Relaxed structures from a DFT study of the intrinsic stacking fault on (111) in AlAs (F-43m)

They can include metastable forms and reference structures, such as a clean host or a free molecule. Learned potentials proposed many of the starting structures, and made any amorphous part.

The alloy (72 Al and 72 As atoms), relaxed in r2SCAN:
144
Lattice="12.0467 -6.9552 0 0 13.9104 0 -2.0078 1.1592 19.6949" pbc="T T T"
Al 8.031 -4.637 0.423
Al 2.008 -1.159 0.423
Al 6.024 -1.159 0.423
Al 10.039 -1.159 0.423
Al 0 2.318 0.423
Al 4.016 2.318 0.423
Al 8.031 2.318 0.423
Al 2.008 5.796 0.423
Al 6.024 5.796 0.423
Al 10.039 5.796 0.423
Al 0 9.274 0.423
Al 4.016 9.274 0.423
As 8.031 -4.637 2.891
As 2.008 -1.159 2.891
As 6.023 -1.159 2.891
As 10.039 -1.159 2.891
As 0 2.319 2.891
As 4.015 2.319 2.891
As 8.031 2.319 2.891
As 2.008 5.796 2.891
As 6.023 5.796 2.891
As 10.039 5.796 2.891
As 0 9.274 2.891
As 4.015 9.274 2.891
Al 6.023 -3.477 3.709
Al 10.039 -3.477 3.709
Al 0 0 3.709
Al 4.015 0 3.709
Al 8.031 0 3.709
Al 2.007 3.478 3.709
Al 6.023 3.478 3.709
Al 10.039 3.478 3.709
Al 0 6.955 3.709
Al 4.015 6.955 3.709
Al 8.031 6.955 3.709
Al 2.007 10.433 3.709
As 6.023 -3.477 6.168
As 10.038 -3.477 6.168
As -0.001 0 6.168
As 4.015 0 6.168
As 8.03 0 6.168
As 2.007 3.478 6.168
As 6.023 3.478 6.168
As 10.038 3.478 6.168
As -0.001 6.956 6.168
As 4.015 6.956 6.168
As 8.03 6.956 6.168
As 2.007 10.433 6.168
Al 10.038 -5.796 6.987
Al 4.015 -2.318 6.987
Al 8.031 -2.318 6.987
Al 2.007 1.159 6.987
Al 6.023 1.159 6.987
Al 10.038 1.159 6.987
Al -0.001 4.637 6.987
Al 4.015 4.637 6.987
Al 8.031 4.637 6.987
Al 2.007 8.115 6.987
Al 6.023 8.115 6.987
Al -0.001 11.592 6.987
As 10.04 -5.797 9.446
As 4.017 -2.319 9.446
As 8.033 -2.319 9.446
As 2.009 1.158 9.446
As 6.025 1.158 9.446
As 10.04 1.158 9.446
As 0.001 4.636 9.446
As 4.017 4.636 9.446
As 8.033 4.636 9.446
As 2.009 8.114 9.446
As 6.025 8.114 9.446
As 0.001 11.591 9.446
Al 8.032 -4.637 10.264
Al 2.009 -1.16 10.264
Al 6.024 -1.16 10.264
Al 10.04 -1.16 10.264
Al 0.001 2.318 10.264
Al 4.017 2.318 10.264
Al 8.032 2.318 10.264
Al 2.009 5.795 10.264
Al 6.024 5.795 10.264
Al 10.04 5.795 10.264
Al 0.001 9.273 10.264
Al 4.017 9.273 10.264
As 8.03 -4.636 12.724
As 2.006 -1.158 12.724
As 6.022 -1.158 12.724
As 10.037 -1.158 12.724
As -0.002 2.319 12.724
As 4.014 2.319 12.724
As 8.03 2.319 12.724
As 2.006 5.797 12.724
As 6.022 5.797 12.724
As 10.037 5.797 12.724
As -0.002 9.274 12.724
As 4.014 9.274 12.724
Al 6.022 -3.477 13.542
Al 10.038 -3.477 13.542
Al -0.001 0.001 13.542
Al 4.014 0.001 13.542
Al 8.03 0.001 13.542
Al 2.007 3.478 13.542
Al 6.022 3.478 13.542
Al 10.038 3.478 13.542
Al -0.001 6.956 13.542
Al 4.014 6.956 13.542
Al 8.03 6.956 13.542
Al 2.007 10.433 13.542
As 6.024 -3.478 16.001
As 10.04 -3.478 16.001
As 0.001 -0.001 16.001
As 4.016 -0.001 16.001
As 8.032 -0.001 16.001
As 2.009 3.477 16.001
As 6.024 3.477 16.001
As 10.04 3.477 16.001
As 0.001 6.955 16.001
As 4.016 6.955 16.001
As 8.032 6.955 16.001
As 2.009 10.432 16.001
Al 10.04 -5.796 16.826
Al 4.016 -2.319 16.826
Al 8.032 -2.319 16.826
Al 2.008 1.159 16.826
Al 6.024 1.159 16.826
Al 10.04 1.159 16.826
Al 0.001 4.636 16.826
Al 4.016 4.636 16.826
Al 8.032 4.636 16.826
Al 2.008 8.114 16.826
Al 6.024 8.114 16.826
Al 0.001 11.592 16.826
As 10.039 -5.796 19.293
As 4.016 -2.318 19.293
As 8.031 -2.318 19.293
As 2.008 1.159 19.293
As 6.024 1.159 19.293
As 10.039 1.159 19.293
As 0 4.637 19.293
As 4.016 4.637 19.293
As 8.031 4.637 19.293
As 2.008 8.114 19.293
As 6.024 8.114 19.293
As 0 11.592 19.293
